Relaxed structures: Fm-3m Ag(100) on Pnma IrGe(001)

7 cells of Ag(100) on 3 of IrGe(001), with [01-3] along [1-10]; the film is strained by +3.7% and −2.1% in the plane and −1.0% along its normal. The learned potential PET-MAD placed the film on the substrate, for up to three pairs of terminations. DFT then relaxed up to 6 Å on each side of the interface, with the rest of the substrate held and the rest of the film rigid, and the same atoms of each slab alone.

The interface (Ag42Ge24Ir24), relaxed in r2SCAN+rVV10:
90
Lattice="3.5508 5.5598 0 -7.1016 5.5598 0 0 0 36" pbc="T T F"
Ge 0.889 1.665 6.511
Ge -2.661 7.224 6.511
Ge 0.889 7.224 6.511
Ir -4.441 5.581 7.217
Ir -0.89 5.581 7.217
Ir 2.661 5.581 7.217
Ir -0.887 2.823 7.653
Ir -4.438 8.383 7.653
Ir -0.887 8.383 7.653
Ge -2.663 4.479 8.478
Ge 0.888 4.479 8.478
Ge -2.663 10.038 8.478
Ge -0.888 1.095 9.451
Ge -4.439 6.654 9.451
Ge -0.888 6.654 9.451
Ir -2.665 2.783 10.262
Ir 0.886 2.783 10.262
Ir -2.665 8.342 10.262
Ir -6.215 5.566 10.78
Ir -2.664 5.566 10.78
Ir 0.887 5.566 10.78
Ge -4.439 3.842 11.612
Ge -0.888 3.842 11.612
Ge -4.439 9.402 11.612
Ge 0.888 1.718 12.585
Ge -2.663 7.277 12.585
Ge 0.888 7.277 12.585
Ir 2.635 5.548 13.381
Ir -4.409 5.564 13.406
Ir -0.889 5.551 13.429
Ir -0.896 2.781 13.91
Ir -4.439 8.333 13.941
Ir -0.876 8.328 13.929
Ge -2.657 10.052 14.68
Ge -2.67 4.496 14.78
Ge 0.879 4.45 14.751
Ge -0.979 1.08 15.626
Ge -0.808 6.601 15.715
Ge -4.461 6.666 15.726
Ir 0.718 2.72 16.55
Ir -2.551 8.292 16.451
Ir -2.671 2.782 16.58
Ir -6.314 5.605 16.959
Ir 0.971 5.548 17.085
Ir -2.653 5.673 17.108
Ge -4.424 9.278 17.545
Ge -4.49 4.083 17.602
Ge -0.934 4.018 17.737
Ag -1.654 1.761 19.177
Ag -4.707 6.534 19.249
Ag -2.303 8.047 19.315
Ag 0.929 3.358 19.51
Ag -0.593 5.903 19.497
Ag -3.673 10.619 19.616
Ag -3.05 4.195 19.662
Ag 0.429 1.439 21.484
Ag -1.066 3.785 21.512
Ag -5.17 4.581 21.457
Ag 1.41 5.426 21.484
Ag -2.627 6.228 21.495
Ag -0.11 7.779 21.491
Ag -4.171 8.536 21.481
Ag -1.609 1.819 23.508
Ag 0.94 3.417 23.514
Ag -3.128 4.204 23.49
Ag -0.601 5.797 23.509
Ag -4.666 6.565 23.504
Ag -2.129 8.184 23.511
Ag -3.642 10.559 23.478
Ag 0.419 1.424 25.513
Ag -1.103 3.807 25.513
Ag -5.161 4.601 25.513
Ag 1.434 5.395 25.513
Ag -2.624 6.189 25.513
Ag -0.088 7.778 25.513
Ag -4.146 8.572 25.513
Ag -1.613 1.819 27.54
Ag 0.924 3.408 27.54
Ag -3.134 4.202 27.54
Ag -0.598 5.79 27.54
Ag -4.656 6.585 27.54
Ag -2.12 8.173 27.54
Ag -3.642 10.556 27.54
Ag 0.414 1.422 29.521
Ag -1.107 3.805 29.521
Ag -5.166 4.599 29.521
Ag 1.429 5.394 29.521
Ag -2.629 6.188 29.521
Ag -0.093 7.776 29.521
Ag -4.151 8.571 29.521

The strained slab of Fm-3m Ag(100) alone (Ag42), relaxed in r2SCAN+rVV10:
42
Lattice="3.5508 5.5598 0 -7.1016 5.5598 0 0 0 23.04" pbc="T T F"
Ag -1.617 1.813 6.502
Ag 0.919 3.401 6.502
Ag -3.139 4.196 6.502
Ag -0.602 5.784 6.502
Ag -4.66 6.578 6.502
Ag -2.124 8.167 6.502
Ag -3.646 10.55 6.502
Ag 0.414 1.415 8.484
Ag -1.108 3.798 8.484
Ag -5.166 4.592 8.484
Ag 1.429 5.387 8.484
Ag -2.629 6.181 8.484
Ag -0.093 7.769 8.484
Ag -4.151 8.564 8.484
Ag -1.613 1.812 10.51
Ag 0.923 3.401 10.51
Ag -3.135 4.195 10.51
Ag -0.599 5.783 10.51
Ag -4.657 6.578 10.51
Ag -2.121 8.166 10.51
Ag -3.642 10.549 10.51
Ag 0.417 1.415 12.53
Ag -1.105 3.798 12.53
Ag -5.163 4.592 12.53
Ag 1.431 5.386 12.53
Ag -2.627 6.181 12.53
Ag -0.091 7.769 12.53
Ag -4.149 8.563 12.53
Ag -1.615 1.81 14.557
Ag 0.921 3.399 14.557
Ag -3.137 4.193 14.557
Ag -0.601 5.782 14.557
Ag -4.659 6.576 14.557
Ag -2.122 8.164 14.557
Ag -3.644 10.547 14.557
Ag 0.412 1.414 16.538
Ag -1.11 3.796 16.538
Ag -5.168 4.591 16.538
Ag 1.426 5.385 16.538
Ag -2.632 6.179 16.538
Ag -0.095 7.768 16.538
Ag -4.154 8.562 16.538
